Relaxed crystal structures

LiTc3Pt2 (P-6m2), relaxed in r2SCAN:
{"group": "P-6m2", "cell": {"a": 2.734, "c": 13.205}, "sites": [["Li", "1a", 0, 0, 0], ["Pt", "2h", "1/3", "2/3", 0.1643], ["Tc", "2g", 0, 0, 0.3375], ["Tc", "1d", "1/3", "2/3", 0.5]]}

LiTc2Rh3 (P-6m2), relaxed in r2SCAN:
{"group": "P-6m2", "cell": {"a": 2.713, "c": 12.956}, "sites": [["Li", "1a", 0, 0, 0], ["Rh", "2h", "1/3", "2/3", 0.1694], ["Tc", "2g", 0, 0, 0.3329], ["Rh", "1d", "1/3", "2/3", 0.5]]}

LiTc2Rh3 (Amm2), relaxed in r2SCAN:
{"group": "Amm2", "cell": {"a": 4.286, "b": 2.702, "c": 14.097}, "sites": [["Li", "2a", 0, 0, 0], ["Rh", "2a", 0, 0, 0.662], ["Tc", "2a", 0, 0, 0.3217], ["Rh", "2b", 0.5, 0, 0.5466], ["Tc", "2b", 0.5, 0, 0.2129], ["Rh", "2b", 0.5, 0, 0.8827]]}

LiTc2Rh3 (Amm2), no spin, relaxed in r2SCAN:
{"group": "Amm2", "cell": {"a": 4.288, "b": 2.698, "c": 14.091}, "sites": [["Li", "2a", 0, 0, 0], ["Tc", "2a", 0, 0, 0.6677], ["Tc", "2a", 0, 0, 0.3272], ["Rh", "2b", 0.5, 0, 0.553], ["Rh", "2b", 0.5, 0, 0.2192], ["Rh", "2b", 0.5, 0, 0.8904]]}

LiTc3Pd2 (P-6m2), relaxed in r2SCAN:
{"group": "P-6m2", "cell": {"a": 2.738, "c": 13.107}, "sites": [["Li", "1a", 0, 0, 0], ["Pd", "2h", "1/3", "2/3", 0.1637], ["Tc", "2g", 0, 0, 0.3363], ["Tc", "1d", "1/3", "2/3", 0.5]]}

LiTc2Pd2 (R-3m), relaxed in r2SCAN:
{"group": "R-3m", "cell": {"a": 2.747, "c": 32.658}, "sites": [["Li", "3a", 0, 0, 0], ["Tc", "6c", 0, 0, 0.1357], ["Pd", "6c", 0, 0, 0.2676]]}

LiTc3Pd2 (R3m), no spin, relaxed in r2SCAN:
{"group": "R3m", "cell": {"a": 2.737, "c": 39.397}, "sites": [["Li", "3a", 0, 0, 0], ["Pd", "3a", 0, 0, 0.3881], ["Tc", "3a", 0, 0, 0.7789], ["Tc", "3a", 0, 0, 0.5], ["Tc", "3a", 0, 0, 0.8879], ["Pd", "3a", 0, 0, 0.6119]]}

LiHg2Tl (Fm-3m), relaxed in r2SCAN:
{"group": "Fm-3m", "cell": {"a": 7.246}, "sites": [["Li", "4a", 0, 0, 0], ["Tl", "4b", 0.5, 0.5, 0.5], ["Hg", "8c", 0.25, 0.25, 0.25]]}
